Relaxed structures from a DFT study of an O vacancy near the interface of amorphous Al2O3 on bixbyite In2O3(001)

They can include metastable forms and reference structures, such as a clean host or a free molecule. Learned potentials proposed many of the starting structures, and made any amorphous part.

A periodic cell (Al44In48O137, charge +1, net moment 1 μB), relaxed in HSE06:
229
Lattice="10.1571 0 0 0 10.1571 0 0 0 26.5713" pbc="T T T"
O 6.458 3.999 0.173
O 1.958 4.509 0.262
O 3.877 9.49 0.361
In 2.686 7.785 0.95
In 7.878 2.695 1.119
In 0.093 4.96 1.079
In 7.618 7.766 1.144
In 0.218 9.847 1.074
In 5.296 0.58 1.248
In 2.716 2.8 1.237
In 5.36 5.441 1.265
O 9.317 1.25 2.103
O 1.198 6.439 2.144
O 6.319 9.102 2.13
O 4.195 4.056 2.24
O 4.01 6.803 2.329
O 1.718 9.177 2.414
O 3.666 1.352 2.549
O 8.746 4.143 2.48
O 6.799 6.355 2.524
O 9.079 8.675 2.473
O 6.5 1.739 2.629
O 1.378 3.639 2.683
In 7.828 0.136 3.319
In 2.652 5.256 3.311
In 0.484 7.772 3.642
In 9.979 2.687 3.675
In 5.521 7.777 3.658
In 4.916 2.691 3.755
In 2.661 0.17 3.983
In 7.796 5.238 4.05
O 1.346 1.714 4.836
O 6.44 3.699 4.819
O 9.11 6.823 4.801
O 4.008 8.741 4.756
O 6.79 9.207 4.849
O 8.745 1.287 4.866
O 3.656 4.153 4.909
O 1.731 6.373 4.884
O 6.322 6.455 5.229
O 1.253 9.126 5.204
O 4.093 1.351 5.273
O 9.204 4.051 5.256
In 0.152 0.512 6.21
In 2.683 2.72 6.212
In 7.774 2.715 6.209
In 5.217 4.918 6.221
In 0.156 5.607 6.208
In 2.67 7.799 6.204
In 7.756 7.797 6.19
In 5.221 9.981 6.187
O 6.329 1.381 7.165
O 1.267 4.076 7.196
O 4.095 6.455 7.191
O 9.182 9.139 7.172
O 6.789 4.14 7.548
O 1.707 1.307 7.59
O 9.108 1.748 7.631
O 8.735 6.384 7.551
O 6.405 8.77 7.603
O 3.635 9.22 7.551
O 4.018 3.681 7.667
O 1.34 6.851 7.66
In 7.733 0.194 8.358
In 2.683 5.259 8.407
In 0.484 2.743 8.735
In 4.873 7.806 8.721
In 9.943 7.802 8.743
In 5.564 2.722 8.75
In 2.679 0.197 9.101
In 7.761 5.266 9.068
O 6.412 6.839 9.832
O 6.788 1.309 9.922
O 4.009 1.752 9.933
O 9.107 3.699 9.862
O 3.643 6.389 9.95
O 8.682 9.23 9.895
O 1.7 4.17 9.969
O 1.304 8.801 9.982
O 1.235 1.402 10.348
O 6.354 4.088 10.286
O 9.193 6.469 10.329
O 4.08 9.163 10.309
In 2.71 7.79 11.249
In 10.151 10.086 11.184
In 5.204 0.542 11.292
In 2.668 2.737 11.319
In 7.75 2.753 11.261
In 0.129 4.922 11.282
In 5.25 5.617 11.27
In 7.72 7.803 11.267
O 4.129 4.063 12.18
O 6.316 9.163 12.21
O 9.136 1.411 12.357
O 1.242 6.526 12.397
O 6.385 1.828 12.617
O 8.727 4.16 12.619
O 6.778 6.4 12.61
O 9.181 8.805 12.587
O 1.338 3.737 12.716
O 4.013 6.892 12.685
O 3.549 1.304 12.815
In 7.668 0.155 13.418
In 2.737 5.303 13.417
In 4.899 2.736 13.841
In 9.977 2.799 13.878
In 0.284 7.675 13.855
In 5.496 7.764 13.939
In 7.802 5.297 14.146
In 2.554 0.198 14.327
O 3.744 4.173 14.81
O 8.844 6.953 14.892
O 6.982 8.968 14.858
O 4.138 9.08 14.952
O 0.928 9.216 15.024
O 1.035 1.593 15.097
O 6.682 3.582 15.084
O 8.63 1.161 15.172
O 5.759 1.254 15.202
O 9.301 4.173 15.316
O 6.043 6.132 15.262
O 2.21 6.306 15.345
Al 7.208 2.014 15.786
Al 10.078 0.273 16.008
Al 7.984 8.096 15.952
Al 4.758 0.13 16.091
O 3.295 1.139 16.241
Al 6.038 4.739 16.292
Al 3.084 4.843 16.316
O 1.569 3.889 16.459
Al 1.885 2.108 16.733
Al 10.143 4.706 16.739
Al 1.74 7.016 16.901
O 9.192 9.055 16.851
O 4.642 4.045 17.125
O 0.095 6.426 17.216
O 7.477 4.858 17.41
O 7.09 7.603 17.367
O 0.619 1.061 17.509
O 7.274 2.05 17.548
O 5.569 9.876 17.572
O 2.899 5.965 17.75
O 1.49 8.431 17.949
O 9.743 3.888 18.337
Al 9.859 8.166 18.327
Al 7.984 3.429 18.444
Al 7.614 6.313 18.411
O 2.448 2.762 18.469
Al 4.17 3.182 18.59
Al 5.86 8.279 18.58
Al 6.492 0.801 18.718
O 4.145 7.969 18.953
Al 0.767 0.718 19.257
Al 2.601 8.69 19.327
O 4.992 1.776 19.373
Al 1.103 3.587 19.369
O 6.211 6.567 19.385
O 8.917 6.973 19.441
Al 3.42 6.2 19.478
O 6.824 9.397 19.589
O 9.753 9.541 19.568
O 2.454 0.236 19.737
O 6.92 3.889 19.733
O 4.308 4.53 19.698
O 7.714 1.442 20.017
O 0.317 2.186 20.175
O 1.89 4.859 20.282
O 2.121 7.309 20.29
Al 5.969 5.301 20.611
Al 8.249 9.834 20.646
Al 3.945 0.995 20.782
Al 6.515 2.557 20.939
O 4.316 6.278 21.211
Al 8.591 6.791 21.256
O 3.118 2.456 21.523
Al 3.72 4.204 21.451
Al 9.302 2.267 21.586
Al 1.682 6.156 21.648
O 5.554 1.223 21.739
O 7.339 5.676 21.724
O 5.478 3.944 21.817
O 7.915 8.377 21.789
O 3.745 9.505 21.776
O 9.198 0.531 22
O 10.073 6.12 22.001
O 7.789 2.941 22.113
Al 4.008 7.728 22.208
O 0.175 3.4 22.507
O 2.533 4.664 22.707
Al 1.846 2.858 22.832
O 2.421 7.348 22.86
O 1.503 0.98 22.953
Al 6.963 4.232 23.103
Al 2.95 0.011 23.209
Al 6.963 8.311 23.34
Al 0.019 0.082 23.405
Al 9.98 4.965 23.407
Al 5.746 1.197 23.488
O 5.246 7.746 23.485
O 0.137 8.582 23.959
O 6.92 10.035 23.981
O 4.123 0.934 24.128
O 6.184 2.737 24.179
O 8.455 4.692 24.17
O 6.15 5.401 24.174
O 7.975 7.408 24.436
Al 1.781 7.708 24.544
O 1.668 3.154 24.606
O 0.887 5.879 24.555
O 2.522 9.356 24.657
O 9.503 1.066 24.777
Al 4.852 6.355 24.901
Al 2.346 4.871 25.153
Al 7.517 5.838 25.247
O 4.128 4.593 25.307
Al 7.941 0.363 25.38
Al 9.474 7.799 25.404
O 3.16 6.819 25.456
Al 0.48 2.261 25.582
Al 5.28 3.273 25.59
Al 3.237 0.483 25.758
O 6.047 6.728 26.294
O 0.902 8.088 26.33
O 8.636 9.166 26.319
O 4.225 2.013 26.44
O 1.598 1.178 26.536
O 6.958 1.171 26.528
O 8.81 6.363 26.541
O 9.595 3.228 26.567

A periodic cell (Al44In48O137, charge -1, net moment 1 μB), relaxed in HSE06:
229
Lattice="10.1571 0 0 0 10.1571 0 0 0 26.5713" pbc="T T T"
O 6.445 4.003 0.15
O 1.935 4.483 0.247
O 3.868 9.485 0.349
In 2.672 7.779 0.954
In 7.865 2.693 1.119
In 0.085 4.95 1.091
In 0.208 9.839 1.077
In 2.711 2.794 1.245
In 7.615 7.761 1.152
In 5.285 0.574 1.251
In 5.36 5.442 1.275
O 9.311 1.248 2.095
O 1.196 6.436 2.141
O 6.314 9.099 2.13
O 4.193 4.048 2.233
O 4.008 6.801 2.325
O 1.717 9.176 2.409
O 3.666 1.349 2.548
O 8.739 4.138 2.476
O 6.801 6.35 2.523
O 9.078 8.67 2.468
O 6.498 1.74 2.621
O 1.373 3.644 2.678
In 7.829 0.136 3.331
In 2.657 5.257 3.325
In 9.984 2.684 3.687
In 0.488 7.771 3.655
In 5.524 7.776 3.676
In 4.924 2.695 3.767
In 2.669 0.17 3.997
In 7.805 5.24 4.065
O 1.361 1.72 4.84
O 6.453 3.698 4.827
O 9.117 6.825 4.81
O 4.013 8.747 4.763
O 8.756 1.285 4.87
O 3.67 4.158 4.91
O 1.739 6.377 4.89
O 6.799 9.207 4.858
O 6.334 6.459 5.236
O 1.26 9.127 5.209
O 4.109 1.357 5.279
O 9.223 4.051 5.257
In 0.169 0.513 6.228
In 2.7 2.729 6.232
In 7.791 2.717 6.228
In 5.232 4.926 6.24
In 0.172 5.607 6.231
In 2.686 7.801 6.223
In 7.772 7.801 6.216
In 5.241 9.992 6.21
O 6.354 1.386 7.187
O 1.289 4.081 7.219
O 4.116 6.468 7.216
O 9.205 9.141 7.202
O 1.73 1.307 7.595
O 9.132 1.751 7.643
O 6.817 4.153 7.558
O 8.759 6.389 7.568
O 6.429 8.78 7.627
O 3.658 9.228 7.559
O 4.04 3.7 7.679
O 1.362 6.853 7.675
In 7.769 0.193 8.399
In 2.708 5.278 8.449
In 0.514 2.737 8.756
In 5.597 2.738 8.766
In 4.891 7.82 8.755
In 9.976 7.807 8.778
In 2.711 0.203 9.111
In 7.79 5.274 9.091
O 6.445 6.858 9.85
O 6.83 1.323 9.945
O 4.048 1.763 9.913
O 9.142 3.696 9.878
O 1.734 4.163 9.996
O 3.654 6.43 9.996
O 1.345 8.799 9.989
O 8.736 9.242 9.951
O 6.394 4.098 10.306
O 4.122 9.189 10.326
O 1.277 1.396 10.361
O 9.221 6.464 10.351
In 5.249 0.573 11.308
In 2.72 2.727 11.326
In 7.806 2.756 11.289
In 0.161 4.901 11.311
In 5.283 5.642 11.283
In 7.765 7.808 11.301
In 2.737 7.867 11.336
In 0.09 10.06 11.263
O 4.164 4.082 12.17
O 6.351 9.175 12.229
O 9.202 1.394 12.392
O 1.27 6.486 12.367
O 6.458 1.847 12.644
O 6.819 6.398 12.617
O 8.79 4.136 12.65
O 4.057 6.915 12.726
O 9.235 8.789 12.659
O 3.667 1.337 12.774
O 1.381 3.676 12.755
In 7.707 0.163 13.44
In 2.772 5.284 13.381
In 2.474 9.964 13.837
In 4.921 2.724 13.862
In 0.349 7.612 13.88
In 10.077 2.705 13.953
In 5.515 7.806 13.967
In 7.83 5.267 14.146
O 3.805 4.228 14.809
O 8.858 6.924 14.891
O 7.024 8.957 14.858
O 4.101 9.202 14.973
O 1.209 1.306 15.074
O 6.699 3.583 15.099
O 8.733 1.143 15.197
O 5.83 1.238 15.188
O 6.06 6.156 15.243
O 2.104 6.251 15.242
O 9.328 4.113 15.338
O 1.083 8.797 15.438
Al 7.276 2.007 15.781
Al 7.995 8.065 15.959
Al 0.051 0.125 16.071
Al 4.711 0.255 16.123
Al 5.991 4.758 16.259
Al 3.033 4.902 16.283
O 1.576 3.841 16.407
O 3.554 1.465 16.644
Al 0.031 4.74 16.724
Al 1.641 7.267 16.675
Al 1.933 2.076 16.75
O 9.143 9.052 16.908
O 4.597 4.146 17.128
O 0.078 6.473 17.191
O 7.437 4.87 17.386
O 7.06 7.592 17.357
O 0.649 1.038 17.515
O 7.29 2.043 17.549
O 2.807 6.105 17.631
O 5.576 9.868 17.553
O 1.438 8.472 18.028
O 9.72 3.927 18.32
Al 7.962 3.463 18.401
Al 7.58 6.308 18.399
Al 9.841 8.136 18.363
O 2.351 2.791 18.521
Al 4.098 3.093 18.465
Al 5.83 8.28 18.556
Al 6.483 0.786 18.706
O 4.122 7.974 18.958
Al 0.75 0.705 19.264
Al 2.585 8.69 19.348
O 4.99 1.78 19.383
Al 1.031 3.593 19.38
Al 3.327 6.17 19.387
O 6.183 6.564 19.376
O 8.883 6.948 19.449
O 4.238 4.488 19.623
O 6.798 9.379 19.587
O 9.721 9.536 19.599
O 6.913 3.883 19.715
O 2.438 0.241 19.764
O 7.681 1.413 20.041
O 0.249 2.176 20.166
O 1.833 4.886 20.249
O 2.106 7.312 20.311
Al 5.912 5.278 20.566
Al 8.213 9.819 20.649
Al 3.915 0.994 20.77
Al 6.454 2.543 20.903
O 4.267 6.23 21.178
Al 8.542 6.767 21.253
Al 3.663 4.201 21.38
O 3.074 2.446 21.511
Al 9.23 2.244 21.564
Al 1.649 6.148 21.641
O 5.512 1.207 21.739
O 7.282 5.656 21.71
O 5.423 3.924 21.772
O 7.876 8.357 21.791
O 3.721 9.479 21.77
O 9.153 0.516 22.017
O 10.033 6.106 21.996
O 7.727 2.928 22.098
Al 3.971 7.693 22.168
O 0.124 3.372 22.491
O 2.477 4.65 22.661
Al 1.806 2.844 22.805
O 1.481 0.957 22.945
O 2.395 7.328 22.864
Al 6.919 4.232 23.069
Al 2.929 10.143 23.202
Al 6.923 8.296 23.335
Al 10.152 0.072 23.402
Al 9.95 4.941 23.394
Al 5.717 1.189 23.48
O 5.209 7.723 23.458
O 0.11 8.569 23.954
O 6.887 10.022 23.981
O 4.098 0.915 24.123
O 8.418 4.683 24.15
O 6.148 2.731 24.164
O 6.117 5.388 24.16
O 7.941 7.395 24.429
O 0.858 5.857 24.544
Al 1.756 7.696 24.546
O 1.633 3.145 24.58
O 2.496 9.344 24.657
O 9.483 1.056 24.777
Al 4.817 6.339 24.888
Al 2.312 4.853 25.141
Al 7.483 5.82 25.241
O 4.092 4.577 25.269
Al 7.918 0.352 25.375
Al 9.444 7.785 25.397
O 3.132 6.805 25.453
Al 0.462 2.253 25.578
Al 5.256 3.273 25.577
Al 3.221 0.476 25.751
O 6.015 6.715 26.277
O 0.878 8.069 26.32
O 8.612 9.155 26.309
O 4.21 2.01 26.43
O 1.587 1.173 26.522
O 6.941 1.171 26.52
O 8.784 6.351 26.529
O 9.575 3.226 26.555

A periodic cell (Al88In96O275, charge +2), relaxed in HSE06:
459
Lattice="10.1571 10.1571 0 -10.1571 10.1571 0 0 0 26.5713" pbc="T T T"
O -0.57 3.23 -0.002
O -0.566 13.382 -0.001
O -3.708 3.995 0.172
O -3.712 14.151 0.181
O 1.951 4.506 0.27
O 1.954 14.655 0.271
O -6.286 9.49 0.37
O 3.871 9.488 0.36
In -7.476 7.782 0.956
In 2.68 7.785 0.956
In -2.286 2.692 1.122
In 0.085 4.955 1.091
In -2.542 7.76 1.147
In 0.215 9.844 1.08
In -2.283 12.848 1.123
In 0.088 15.111 1.087
In 0.211 20.001 1.078
In 2.709 2.795 1.246
In 7.613 7.764 1.15
In 5.291 10.734 1.25
In 2.714 12.947 1.246
In -4.8 5.436 1.268
In 5.357 5.439 1.276
In -4.863 10.733 1.252
O -0.846 1.247 2.106
O -3.841 9.096 2.134
O 6.312 9.098 2.135
O -0.843 11.402 2.109
O 1.195 16.589 2.146
O 1.193 6.434 2.155
O -5.969 14.211 2.247
O 4.193 14.206 2.246
O -6.149 6.797 2.332
O 4.003 6.802 2.337
O -8.445 9.173 2.418
O 1.713 9.173 2.424
O -1.419 4.136 2.487
O -3.361 6.348 2.528
O -1.082 8.669 2.479
O -1.415 14.293 2.485
O -3.362 16.51 2.53
O -1.083 18.829 2.478
O -6.497 11.504 2.554
O 3.664 11.501 2.558
O -3.66 11.89 2.634
O 6.496 11.891 2.633
O 1.369 3.635 2.69
O 1.375 13.787 2.692
In 2.646 5.25 3.321
In -2.334 10.285 3.326
In 7.823 10.289 3.326
In 2.651 15.406 3.317
In 0.482 17.922 3.647
In -0.185 2.679 3.684
In -4.64 7.769 3.663
In 0.476 7.765 3.652
In 5.518 7.773 3.668
In -0.18 12.835 3.684
In -5.247 12.84 3.76
In 4.913 12.842 3.765
In -7.499 10.317 3.989
In 2.661 10.318 3.995
In -2.369 5.228 4.059
In -2.364 15.389 4.056
O 1.341 1.704 4.842
O -1.053 6.813 4.811
O -6.155 8.729 4.761
O 4.005 8.734 4.773
O 1.344 11.859 4.849
O -3.721 13.847 4.823
O 6.437 13.843 4.832
O -1.049 16.971 4.802
O 3.649 4.142 4.914
O 1.721 6.36 4.901
O -3.371 9.196 4.856
O 6.786 9.2 4.856
O -1.416 11.434 4.873
O 8.741 11.436 4.874
O 3.654 14.298 4.918
O 1.73 16.522 4.883
O -3.842 6.442 5.234
O 6.319 6.447 5.235
O -8.907 9.118 5.212
O 1.25 9.114 5.215
O -0.958 4.04 5.264
O -6.068 11.496 5.276
O 4.091 11.497 5.287
O -0.958 14.198 5.261
In 0.15 0.504 6.222
In -2.385 2.701 6.225
In 2.677 2.703 6.217
In 0.147 5.593 6.221
In -7.49 7.787 6.215
In -2.411 7.782 6.2
In 2.665 7.787 6.215
In 7.758 7.79 6.196
In -4.945 9.966 6.195
In 5.226 9.975 6.203
In 0.146 10.656 6.218
In -2.388 12.864 6.217
In 2.681 12.866 6.226
In -4.941 15.061 6.222
In 5.212 15.064 6.235
In 0.155 15.755 6.213
O 1.257 4.059 7.211
O -6.064 6.446 7.203
O 4.087 6.44 7.185
O -0.975 9.123 7.183
O -3.836 11.529 7.168
O 6.334 11.523 7.186
O 1.264 14.215 7.197
O -0.981 19.289 7.176
O -1.047 1.737 7.644
O -3.373 4.126 7.559
O -1.43 6.364 7.557
O -3.761 8.755 7.611
O 6.408 8.763 7.614
O -6.522 9.214 7.557
O 3.632 9.201 7.574
O 1.701 11.44 7.608
O -8.449 11.456 7.6
O -1.054 11.889 7.638
O -3.371 14.287 7.559
O -1.428 16.534 7.55
O 1.33 16.982 7.647
O 1.342 6.845 7.693
O -6.138 13.817 7.661
O 4.013 13.823 7.683
In 2.679 5.217 8.396
In -2.442 10.338 8.355
In 7.752 10.337 8.393
In 2.678 15.415 8.42
In 4.885 7.783 8.711
In 0.478 12.888 8.736
In 0.487 2.711 8.77
In -5.302 7.805 8.75
In -0.233 7.775 8.754
In -4.594 12.869 8.762
In 5.559 12.864 8.766
In -0.21 17.961 8.751
In -2.408 5.246 9.083
In -7.48 10.347 9.116
In 2.667 10.33 9.12
In -2.397 15.422 9.074
O -3.751 6.828 9.841
O 6.409 6.839 9.843
O -1.054 3.677 9.873
O 3.689 6.312 9.917
O -1.499 9.199 9.881
O 8.716 9.232 9.929
O 6.769 11.444 9.938
O -3.362 11.46 9.929
O 3.996 11.877 9.948
O -1.054 13.842 9.867
O 1.32 18.943 9.89
O 1.703 4.159 9.997
O -6.142 11.922 9.955
O 1.696 14.291 9.959
O 3.618 16.558 9.963
O 1.286 8.777 10.059
O -3.811 4.071 10.301
O -0.975 6.441 10.328
O 4.037 9.12 10.336
O -6.072 9.174 10.329
O -3.807 14.24 10.297
O -0.98 16.615 10.322
O 1.251 1.397 10.38
O 1.22 11.517 10.364
In 2.703 7.657 11.152
In -0.082 10.089 11.157
In -2.403 2.723 11.272
In 0.125 4.9 11.297
In -4.934 5.618 11.267
In 5.266 5.602 11.299
In -7.487 7.841 11.299
In -2.43 7.773 11.288
In 7.717 7.816 11.268
In -4.955 10.707 11.317
In 5.186 10.682 11.306
In -2.409 12.913 11.273
In 2.654 12.879 11.32
In 0.127 15.072 11.279
In 0.108 20.174 11.295
In 2.675 2.729 11.365
O -3.818 9.161 12.21
O 6.268 9.152 12.227
O 4.121 14.197 12.175
O -6.042 14.251 12.245
O 1.25 6.545 12.316
O 1.218 16.613 12.347
O -1.013 1.389 12.368
O -1.018 11.563 12.363
O -1.424 4.139 12.62
O -3.383 6.377 12.611
O -0.926 8.762 12.577
O -3.756 11.989 12.629
O 6.368 11.976 12.627
O -1.437 14.325 12.63
O -3.394 16.566 12.613
O -1.082 18.954 12.63
O -6.139 6.883 12.677
O 3.978 6.923 12.682
O -8.494 9.208 12.659
O 1.327 13.852 12.702
O 1.344 3.739 12.779
O 3.514 11.437 12.82
O -6.559 11.509 12.86
In -2.468 10.311 13.417
In 7.652 10.29 13.431
In 2.711 15.454 13.389
In 2.703 5.346 13.475
In 4.895 12.922 13.847
In 0.376 17.929 13.793
In -0.178 2.719 13.884
In 0.324 7.608 13.93
In -4.65 7.747 13.931
In 5.477 7.785 13.933
In -5.249 12.919 13.855
In -0.2 13.004 13.901
In -2.366 5.262 14.14
In -2.307 15.525 14.151
In -7.602 10.219 14.274
In 2.57 10.48 14.421
O -3.161 8.979 14.849
O 0.848 9.405 14.789
O 3.712 14.351 14.814
O 3.816 4.325 14.884
O -1.343 6.921 14.883
O 6.923 8.983 14.9
O -1.273 17.199 14.853
O -5.984 9.062 14.967
O 4.095 9.111 14.956
O 1.019 1.384 15.065
O -3.496 3.579 15.086
O 1.854 6.581 15.106
O 1.054 11.868 15.138
O -3.459 13.76 15.072
O 8.633 11.265 15.191
O -4.391 11.435 15.21
O -1.517 11.371 15.162
O 5.744 11.425 15.206
O 2.147 16.474 15.249
O -0.889 4.079 15.311
O -4.116 6.135 15.263
O 6.085 6.169 15.264
O -0.829 14.417 15.332
O 1.094 19.06 15.444
Al -2.948 12.196 15.79
Al 7.217 12.16 15.778
Al -2.163 8.092 15.93
Al 7.963 8.095 15.958
Al -0.076 10.483 15.97
Al -0.053 0.158 16.089
Al -5.384 10.296 16.084
Al 4.766 10.291 16.102
O -6.843 11.301 16.232
O 1.554 3.806 16.335
Al -4.139 4.747 16.294
O 3.307 11.334 16.295
Al -4.111 14.914 16.266
Al 3.043 15.132 16.294
Al 3.161 4.554 16.481
O 1.581 14.124 16.535
Al 1.868 2.018 16.702
Al -0.038 4.64 16.711
Al 1.672 17.489 16.671
Al 1.684 6.954 16.82
O -0.909 9.041 16.786
Al 1.886 12.334 16.764
Al 0.02 14.98 16.752
O -1.046 19.224 16.927
O 4.604 14.262 17.123
O 0.073 6.341 17.215
O -5.425 14.084 17.166
O 0.098 16.706 17.206
O -2.677 4.854 17.395
O -3.036 7.621 17.36
O 7.053 7.596 17.372
O -2.702 15.036 17.412
O 0.613 1.051 17.537
O 0.624 11.229 17.495
O 7.255 12.201 17.542
O 2.896 5.905 17.608
O -4.562 9.887 17.564
O 5.544 9.872 17.592
O -2.854 12.211 17.555
O 2.874 16.34 17.637
O 1.487 8.375 17.882
O 1.458 18.682 18.037
O -0.412 3.832 18.308
Al -0.298 8.177 18.309
O -0.424 14.112 18.333
O 2.476 2.821 18.394
Al -2.187 3.42 18.432
Al -2.526 6.313 18.39
Al -2.171 13.62 18.429
Al -2.56 16.481 18.421
Al -0.298 18.291 18.361
O 2.438 12.915 18.494
Al -4.284 8.283 18.575
Al 5.84 8.271 18.583
Al -5.943 13.278 18.644
Al 4.158 13.359 18.568
Al -3.632 10.95 18.718
Al 6.481 10.957 18.721
O 4.115 7.901 18.887
O -5.992 8.02 18.995
Al 0.779 10.894 19.241
Al 1.098 3.562 19.349
Al 2.591 8.671 19.263
Al -9.409 10.827 19.282
Al 3.366 6.16 19.438
O -3.932 6.575 19.359
O 6.208 6.573 19.412
O -1.23 6.982 19.429
Al -7.545 8.721 19.355
O -5.144 11.891 19.408
O 4.988 11.956 19.367
Al 1.084 13.773 19.352
Al 3.365 16.39 19.404
O -0.387 9.549 19.542
O -1.254 17.11 19.46
O -3.296 9.389 19.573
O 6.78 9.4 19.613
O -0.44 19.682 19.609
O -3.247 3.898 19.717
O 4.299 4.521 19.686
O 2.461 10.371 19.7
O -3.247 14.03 19.733
O 4.281 14.722 19.659
O -7.7 10.428 19.769
O -2.433 11.587 20.041
O 7.707 11.603 20.013
O 0.328 2.17 20.174
O 1.873 4.886 20.199
O 2.099 7.309 20.248
O 0.306 12.358 20.153
O 1.875 15.064 20.228
O 2.131 17.497 20.314
Al -4.207 5.322 20.589
Al -1.888 9.829 20.644
Al -4.187 15.452 20.614
Al 8.221 9.829 20.66
Al -6.21 11.138 20.816
Al 3.938 11.16 20.766
Al 6.496 12.727 20.923
Al -3.638 12.699 20.951
O -5.843 6.276 21.2
O 4.281 6.26 21.203
Al -1.572 6.79 21.242
Al -1.573 16.942 21.268
Al 3.709 14.39 21.415
Al 3.732 4.218 21.458
O -7.036 12.626 21.517
O 3.107 12.626 21.497
Al -0.875 2.264 21.571
Al 1.671 6.159 21.618
Al -0.861 12.421 21.57
Al 1.681 16.326 21.641
O -2.832 5.684 21.71
O 5.543 11.387 21.731
O -2.821 15.82 21.735
O -2.236 8.378 21.788
O 7.897 8.37 21.8
O -6.415 9.504 21.792
O 3.745 9.504 21.765
O -4.603 11.376 21.763
O -4.68 14.098 21.817
O 5.462 14.109 21.789
O -0.09 6.116 21.984
O -0.938 10.683 21.992
O 9.177 10.692 22.011
O -0.085 16.282 22.008
O -2.383 2.95 22.097
O -2.369 13.091 22.123
Al -6.152 7.72 22.198
Al 3.996 7.723 22.197
O 0.16 3.396 22.49
O 0.169 13.555 22.493
O 2.493 4.673 22.655
O 2.509 14.831 22.664
Al 1.832 2.859 22.816
O 2.403 7.353 22.837
Al 1.844 13.023 22.815
O 2.423 17.506 22.872
O -8.656 11.135 22.953
O 1.512 11.142 22.952
Al -3.202 4.244 23.085
Al -3.187 14.386 23.109
Al -7.216 10.157 23.225
Al 2.955 10.168 23.202
Al -3.194 8.309 23.338
Al 6.948 8.31 23.346
Al 0.01 0.086 23.406
Al -0.176 4.963 23.394
Al 0.028 10.243 23.406
Al -0.167 15.117 23.406
O -4.913 7.746 23.481
O 5.233 7.732 23.477
Al -4.413 11.347 23.509
Al 5.742 11.36 23.479
O 0.136 8.585 23.963
O -3.235 10.03 23.988
O 6.909 10.035 23.982
O 0.129 18.742 23.964
O -6.039 11.084 24.14
O 4.123 11.092 24.126
O -1.705 4.696 24.156
O -4.01 5.404 24.17
O -3.975 12.891 24.188
O 6.177 12.9 24.169
O -1.696 14.852 24.173
O -4.006 15.55 24.181
O -2.182 7.408 24.438
O -2.194 17.568 24.444
O 0.88 5.884 24.549
Al 1.777 7.707 24.531
O 1.651 3.171 24.592
O 2.527 9.351 24.649
O 1.658 13.327 24.593
O 0.889 16.037 24.561
Al 1.775 17.862 24.55
O -7.648 9.356 24.675
O -0.659 1.069 24.781
O -0.652 11.224 24.776
Al 4.846 6.347 24.9
Al -5.309 6.358 24.899
Al 2.332 4.881 25.167
Al -2.641 5.836 25.241
Al 2.34 15.031 25.17
O 4.113 4.586 25.284
O 4.12 14.75 25.294
Al -2.641 15.994 25.25
O 3.15 6.81 25.448
Al -0.682 7.795 25.406
Al -2.211 10.516 25.384
Al 7.934 10.521 25.38
Al -0.691 17.96 25.408
O 3.156 16.976 25.47
Al 0.474 2.268 25.579
Al 0.48 12.423 25.578
Al -4.887 13.431 25.592
Al 5.274 13.43 25.584
Al -6.926 10.641 25.768
Al 3.236 10.638 25.753
O -4.112 6.724 26.294
O 6.035 6.723 26.298
O 0.903 8.088 26.334
O -1.519 9.163 26.324
O 8.627 9.168 26.323
O 0.892 18.244 26.338
O -5.937 12.171 26.447
O 4.221 12.169 26.44
O -1.349 6.359 26.542
O -8.564 11.345 26.537
O -3.198 11.321 26.533
O 1.597 11.337 26.53
O 6.951 11.329 26.529
O -1.354 16.519 26.546
